Relaxed structures from a DFT study of a stack of Al2O3 on In-terminated InP(001)

They can include metastable forms and reference structures, such as a clean host or a free molecule. Learned potentials proposed many of the starting structures, and made any amorphous part.

A periodic cell (Al58H2In56O98P48), relaxed in r2SCAN:
262
Lattice="11.8136 0 0 0 11.8136 0 0.3338 0.4991 31.6408" pbc="T T T"
In 6.456 5.719 -0.001
In 0.513 0.138 0.069
In 8.987 3.051 0.138
O 7.893 10.853 0.106
In 2.761 3.31 0.216
In 11.503 6.299 0.161
In 6.065 0.044 0.42
In 8.926 9.235 0.905
In 2.941 9.087 1.001
P 4.518 4.762 1.541
P 7.411 1.783 1.695
P 10.286 4.649 1.69
P 1.546 1.722 1.82
P 1.355 7.411 1.84
P 7.314 7.493 1.762
P 10.648 10.787 1.856
P 4.553 10.646 2.037
In 5.896 3.285 3.136
In 8.966 0.315 3.196
In 11.822 3.205 3.182
In 3.065 6.077 3.214
In 8.848 6.098 3.247
In 0.048 9.116 3.309
In 2.976 0.338 3.385
In 5.979 8.997 3.366
P 4.543 1.79 4.74
P 10.367 1.783 4.745
P 1.545 4.628 4.685
P 7.38 4.649 4.735
P 10.362 7.588 4.71
P 7.505 10.58 4.681
P 4.421 7.59 4.779
P 1.552 10.566 4.79
In 6.003 0.236 6.168
In 11.843 0.259 6.191
In 3.006 3.197 6.216
In 8.883 3.213 6.226
In 0.075 6.133 6.163
In 5.945 6.135 6.228
In 8.929 9.096 6.198
In 3.006 9.107 6.271
P 1.527 1.714 7.68
P 7.438 1.707 7.699
P 4.47 4.666 7.705
P 10.397 4.684 7.672
P 1.514 7.611 7.694
P 7.432 7.635 7.676
P 4.514 10.598 7.684
P 10.39 10.578 7.679
In 8.925 6.166 9.146
In 3.01 0.244 9.158
In 8.922 0.233 9.169
In 5.958 3.192 9.167
In 11.861 3.193 9.154
In 2.999 6.144 9.168
In 5.964 9.106 9.168
In 11.853 9.098 9.16
P 4.476 1.726 10.642
P 10.403 1.708 10.645
P 1.505 4.689 10.638
P 7.448 4.688 10.622
P 4.496 7.604 10.637
P 1.51 10.586 10.628
P 7.445 10.571 10.647
P 10.396 7.618 10.653
In 5.987 0.27 12.104
In 2.987 3.215 12.091
In 8.936 3.221 12.09
In 5.989 6.15 12.137
In 2.968 9.065 12.06
In 8.91 9.084 12.121
In 11.86 0.229 12.154
In 11.86 6.144 12.156
P 4.467 10.545 13.469
P 1.5 1.784 13.588
P 7.464 1.774 13.566
P 10.397 4.648 13.637
P 4.483 4.66 13.579
P 1.518 7.644 13.625
P 7.496 7.588 13.643
P 10.35 10.557 13.62
In 3.034 0.249 14.902
In 3.003 6.122 15.047
In 5.99 9.174 14.965
In 8.916 0.303 15.068
In 5.942 3.181 15.071
In 11.767 9.032 15.123
In 11.84 3.192 15.18
In 8.95 6.079 15.176
P 4.635 1.472 16.446
P 4.611 7.588 16.438
P 1.415 10.743 16.366
P 7.28 10.77 16.465
P 7.425 4.574 16.641
P 1.564 4.702 16.591
P 10.403 1.647 16.665
P 10.491 7.451 16.743
In 2.971 9.12 17.448
In 8.816 9.122 17.545
In 3.035 2.93 17.652
In 6.317 6.433 17.964
In 0.325 0.417 18.185
In 8.833 2.986 18.175
O 1.483 7.953 18.353
In 6.03 0.345 18.457
In 0.475 6.16 18.465
O 7.289 8.111 18.601
O 1.493 2.023 18.778
O 7.761 1.398 19.145
O 4.42 3.307 19.152
H 9.594 4.065 19.293
O 2.648 10.151 19.304
O 8.595 10.245 19.36
O 3.333 5.975 19.664
Al 1.285 8.999 19.74
O 4.289 0.672 19.752
O 5.603 10.24 19.804
O 0.666 4.586 19.909
Al 7.112 9.295 19.92
Al 4.56 4.813 19.994
O 6.035 5.818 19.965
O 11.387 9.335 19.981
O 11.516 11.78 20.11
Al 1.083 2.907 20.236
Al 10.07 10.656 20.327
Al 3.946 10.837 20.321
O 11.694 6.936 20.623
Al 4.341 2.22 20.741
Al 7.921 1.409 20.957
O 11.368 2.46 21.001
O 6.21 2.166 21.122
Al 3.037 6.792 21.141
O 2.228 8.317 21.091
O 2.557 2.917 21.224
O 9.488 0.445 21.336
Al 0.395 5.484 21.396
O 7.115 8.229 21.384
Al 6.155 6.709 21.537
Al 10.925 8.329 21.492
O 4.709 4.005 21.583
O 9.53 9.542 21.607
O 8.487 3.052 21.697
Al 11.332 0.795 21.806
O 3.147 10.631 21.985
Al 10.213 3.248 22.131
Al 6.647 3.666 22.122
O 2.061 5.633 22.133
O 4.491 6.893 22.135
O 7.256 11.94 22.134
O 4.228 1.157 22.34
O 10.872 4.878 22.399
O 1.201 0.891 22.548
Al 3.018 4.058 22.588
O 6.868 5.431 22.552
O 9.819 7.378 22.627
Al 2.12 9.24 22.62
Al 8.428 8.562 22.679
O 0.3 9.05 22.67
Al 5.904 1.055 22.808
Al 8.903 11.51 23.011
Al 2.812 12.113 22.998
O 10.798 11.459 23.217
O 10.926 2.283 23.442
O 6.438 2.666 23.571
Al 10.187 6.012 23.648
O 1.561 3.708 23.762
O 2.839 8.087 23.785
O 4.099 4.726 23.873
O 8.496 9.976 23.86
Al 0.988 2.022 23.958
Al 3.77 6.544 23.976
O 7.565 7.697 24.021
Al 11.727 10.212 23.976
O 8.757 1.11 24.153
O 1.745 10.322 24.232
Al 7.158 6.012 24.251
O 8.87 5.185 24.446
O 2.741 1.209 24.544
O 6.085 0.422 24.581
O 11.665 6.347 24.592
Al 7.255 1.733 24.804
Al 1.127 5.087 24.868
O 5.272 6.837 24.851
Al 10.228 1.627 25.096
Al 8.13 8.948 25.29
Al 2.357 8.962 25.251
O 12.015 1.413 25.413
Al 4.985 4.517 25.384
O 6.721 4.748 25.419
O 2.562 5.94 25.385
O 10.951 9.553 25.41
O 6.32 9.558 25.579
O 9.401 7.581 25.756
Al 8.453 4.123 25.898
Al 11.319 7.753 25.872
O 10.151 3.31 25.976
Al 5.37 8.156 26.047
Al 3.648 1.369 26.061
O 4.569 2.934 26.13
Al 6.038 11.232 26.052
O 7.76 2.493 26.252
O 1.201 8.304 26.383
O 3.691 8.735 26.362
O 9.684 0.458 26.486
O 0.997 4.263 26.451
O 4.524 11.788 26.743
O 8.548 9.718 26.897
Al 10.227 10.512 26.882
Al 0.716 0.96 26.996
O 4.463 5.301 27.002
Al 2.582 5.069 27.141
Al 11.367 3.577 27.24
O 11.059 6.52 27.196
Al 9.293 6.635 27.238
O 6.53 7.445 27.239
O 12.03 11.158 27.235
O 2.355 1.422 27.31
O 8.609 5.04 27.439
O 6.897 12.075 27.402
Al 8.383 1.281 27.591
Al 2.564 8.068 27.747
Al 4.783 3.623 27.892
O 11.507 1.981 28.045
O 1.895 6.407 28.108
Al 5.525 6.311 28.258
Al 7.628 8.853 28.253
O 3.042 3.775 28.37
O 10.78 9.417 28.417
O 4.125 7.525 28.538
Al 5.356 12.139 28.53
O 4.86 2.051 28.621
O 6.128 4.612 28.642
Al 12.054 6.121 28.557
O 6.054 9.679 28.616
O 8.814 7.468 28.66
O 8.537 2.669 28.764
O 11.641 4.418 28.821
Al 0.383 10.351 28.77
Al 3.041 1.902 28.939
Al 7.857 4.249 28.908
O 1.974 9.506 28.855
O 9.194 12.116 29.032
O 3.659 11.928 29.338
Al 10.643 1.211 29.42
Al 5.146 8.543 29.563
Al 9.986 8.394 29.677
O 11.447 7.104 29.805
O 8.447 9.536 29.766
O 6.102 7.085 29.92
O 11.78 11.699 29.897
Al 2.996 10.486 29.972
Al 8.028 11.206 29.994
O 6.426 12.015 30.013
O 1.724 2.145 30.149
Al 0.554 3.488 30.173
O 8.112 4.837 30.61
O 10.901 2.474 30.727
O 4.15 9.358 30.713
H 4.286 2.993 30.871
O 1.273 4.738 31.189
O 10.366 8.447 31.428
O 2.098 10.828 31.436

A periodic cell (Al58H2In56O98P48), relaxed in HSE06:
262
Lattice="11.8136 0 0 0 11.8136 0 0.3338 0.4991 31.6408" pbc="T T T"
In 6.43 5.714 0.011
In 0.515 0.132 0.072
O 7.873 10.82 0.104
In 8.98 3.063 0.151
In 2.745 3.321 0.237
In 11.486 6.314 0.172
In 6.074 0.027 0.434
In 8.92 9.225 0.908
In 2.935 9.091 0.983
P 4.517 4.748 1.568
P 7.418 1.771 1.705
P 10.288 4.651 1.699
P 1.541 1.713 1.824
P 1.357 7.42 1.845
P 7.316 7.481 1.776
P 10.639 10.774 1.864
P 4.548 10.633 2.041
In 5.902 3.268 3.149
In 8.968 0.306 3.209
In 11.821 3.2 3.187
In 3.06 6.078 3.222
In 8.848 6.091 3.26
In 0.045 9.113 3.321
In 2.976 0.33 3.386
In 5.977 8.989 3.369
P 4.537 1.78 4.746
P 1.541 4.627 4.689
P 7.381 4.641 4.743
P 10.361 7.585 4.719
P 7.499 10.573 4.688
P 10.369 1.778 4.751
P 4.421 7.586 4.785
P 1.55 10.565 4.795
In 5.999 0.23 6.174
In 11.844 0.256 6.197
In 3.004 3.195 6.217
In 8.884 3.206 6.231
In 0.072 6.129 6.17
In 5.944 6.129 6.23
In 8.926 9.093 6.203
In 3.004 9.102 6.271
P 1.526 1.713 7.683
P 7.436 1.703 7.7
P 4.468 4.663 7.705
P 10.395 4.679 7.675
P 1.513 7.607 7.695
P 7.43 7.63 7.678
P 4.51 10.592 7.687
P 10.387 10.576 7.68
In 8.922 6.161 9.146
In 3.007 0.24 9.156
In 8.919 0.23 9.168
In 5.956 3.189 9.165
In 11.86 3.192 9.155
In 2.998 6.142 9.168
In 5.962 9.101 9.167
In 11.851 9.096 9.158
P 4.473 1.723 10.638
P 10.4 1.706 10.642
P 1.505 4.686 10.637
P 7.445 4.684 10.621
P 4.492 7.602 10.637
P 10.393 7.617 10.648
P 1.509 10.583 10.627
P 7.442 10.568 10.644
In 11.86 0.23 12.148
In 5.982 0.266 12.098
In 2.985 3.21 12.089
In 8.931 3.216 12.088
In 5.986 6.147 12.133
In 11.859 6.146 12.149
In 2.967 9.066 12.06
In 8.907 9.08 12.115
P 4.462 10.549 13.469
P 1.501 1.778 13.586
P 7.458 1.769 13.561
P 4.481 4.656 13.573
P 10.395 4.651 13.625
P 1.516 7.643 13.62
P 7.49 7.588 13.636
P 10.349 10.556 13.608
In 3.032 0.248 14.908
In 3.002 6.118 15.038
In 5.983 9.172 14.958
In 8.908 0.292 15.054
In 5.939 3.18 15.064
In 11.767 9.04 15.111
In 11.838 3.199 15.163
In 8.952 6.082 15.163
P 4.634 1.477 16.447
P 4.603 7.588 16.429
P 1.41 10.745 16.371
P 7.277 10.763 16.458
P 10.392 1.655 16.636
P 7.423 4.582 16.626
P 1.565 4.697 16.584
P 10.492 7.456 16.724
In 2.956 9.11 17.441
In 8.804 9.108 17.531
In 3.034 2.929 17.656
In 6.308 6.43 17.96
In 0.302 0.446 18.163
In 8.815 2.973 18.153
O 1.48 7.946 18.358
In 6.033 0.338 18.454
In 0.482 6.156 18.459
O 7.281 8.103 18.589
O 1.486 2.03 18.773
O 7.75 1.395 19.142
O 4.407 3.305 19.159
H 9.577 4.035 19.281
O 2.682 10.121 19.302
O 8.614 10.216 19.347
O 3.33 5.967 19.677
Al 1.305 8.99 19.747
O 4.305 0.665 19.753
O 5.627 10.246 19.805
O 0.657 4.583 19.905
Al 7.124 9.282 19.913
Al 4.553 4.806 20.006
O 6.025 5.814 19.955
O 11.418 9.34 20.007
O 11.498 11.786 20.076
Al 1.088 2.907 20.238
Al 10.079 10.64 20.323
Al 3.964 10.83 20.321
O 11.693 6.929 20.617
Al 4.347 2.216 20.745
Al 7.926 1.407 20.956
O 11.377 2.454 21.008
O 6.216 2.167 21.123
O 2.236 8.309 21.099
O 2.559 2.915 21.227
Al 3.037 6.782 21.152
O 9.49 0.433 21.33
Al 0.391 5.479 21.392
O 7.12 8.214 21.375
Al 6.156 6.696 21.53
Al 10.938 8.322 21.496
O 4.711 3.996 21.589
O 9.534 9.519 21.593
O 8.496 3.044 21.694
Al 11.336 0.782 21.79
O 3.149 10.632 21.98
Al 10.22 3.238 22.136
Al 6.656 3.656 22.125
O 2.055 5.624 22.134
O 4.496 6.882 22.135
O 7.267 11.948 22.14
O 4.24 1.149 22.34
O 10.873 4.872 22.401
O 1.202 0.887 22.546
O 6.875 5.423 22.545
Al 3.017 4.057 22.592
O 9.827 7.37 22.629
Al 2.126 9.239 22.622
Al 8.434 8.549 22.672
O 0.308 9.033 22.68
Al 5.914 1.055 22.813
Al 8.914 11.507 23.006
Al 2.816 12.116 22.993
O 10.81 11.442 23.192
O 10.928 2.285 23.451
O 6.456 2.657 23.57
Al 10.193 6.008 23.652
O 1.565 3.703 23.766
O 2.85 8.084 23.779
O 8.503 9.965 23.846
O 4.099 4.73 23.873
Al 0.982 2.019 23.953
Al 3.777 6.543 23.975
O 7.566 7.693 24.018
Al 11.733 10.204 23.971
O 8.778 1.095 24.159
Al 7.17 6.005 24.244
O 1.75 10.311 24.226
O 8.873 5.185 24.45
O 2.743 1.205 24.542
O 6.101 0.42 24.587
O 11.666 6.34 24.599
Al 7.276 1.723 24.796
Al 1.132 5.086 24.866
O 5.272 6.833 24.86
Al 10.23 1.639 25.112
Al 2.361 8.952 25.242
Al 8.135 8.949 25.283
O 12.015 1.42 25.416
Al 4.982 4.542 25.39
O 6.722 4.75 25.414
O 2.566 5.938 25.383
O 10.959 9.558 25.411
O 6.324 9.564 25.589
O 9.405 7.584 25.754
Al 8.454 4.128 25.906
Al 11.321 7.755 25.873
O 10.155 3.321 25.987
Al 3.647 1.385 26.062
O 4.559 2.956 26.133
Al 5.373 8.159 26.051
Al 6.044 11.241 26.064
O 7.775 2.491 26.238
O 1.206 8.304 26.375
O 3.692 8.74 26.355
O 9.689 0.467 26.501
O 0.996 4.277 26.452
O 4.535 11.816 26.747
O 8.558 9.722 26.886
Al 10.234 10.518 26.882
Al 0.712 0.973 26.999
O 4.459 5.316 27.009
Al 2.578 5.081 27.141
Al 11.373 3.59 27.246
O 11.058 6.536 27.205
Al 9.294 6.645 27.238
O 6.527 7.453 27.248
O 12.027 11.173 27.241
O 2.353 1.429 27.308
O 8.603 5.053 27.443
O 6.9 12.086 27.415
Al 8.386 1.294 27.598
Al 2.565 8.081 27.741
Al 4.771 3.64 27.892
O 11.508 1.995 28.05
O 1.896 6.422 28.107
Al 7.637 8.864 28.246
Al 5.52 6.323 28.263
O 3.033 3.787 28.364
O 10.788 9.429 28.419
O 4.125 7.544 28.532
Al 5.357 12.173 28.537
O 4.851 2.075 28.631
O 6.119 4.626 28.641
Al 12.057 6.134 28.562
O 6.073 9.68 28.631
O 8.816 7.478 28.659
O 8.52 2.687 28.754
O 11.651 4.43 28.823
O 1.975 9.525 28.846
Al 0.384 10.368 28.772
Al 3.033 1.919 28.937
Al 7.845 4.26 28.913
O 9.187 12.143 29.052
O 3.663 11.944 29.333
Al 10.645 1.224 29.424
Al 5.149 8.549 29.561
Al 9.989 8.406 29.672
O 8.461 9.551 29.747
O 11.456 7.111 29.816
O 6.078 7.081 29.938
O 11.776 11.711 29.904
Al 3.003 10.5 29.959
Al 8.017 11.211 29.987
O 6.421 12.034 30.026
O 1.712 2.145 30.144
Al 0.551 3.492 30.179
O 8.087 4.829 30.627
O 10.884 2.495 30.725
O 4.146 9.366 30.704
H 4.254 3.043 30.855
O 1.267 4.73 31.206
O 10.352 8.446 31.425
O 2.105 10.837 31.424
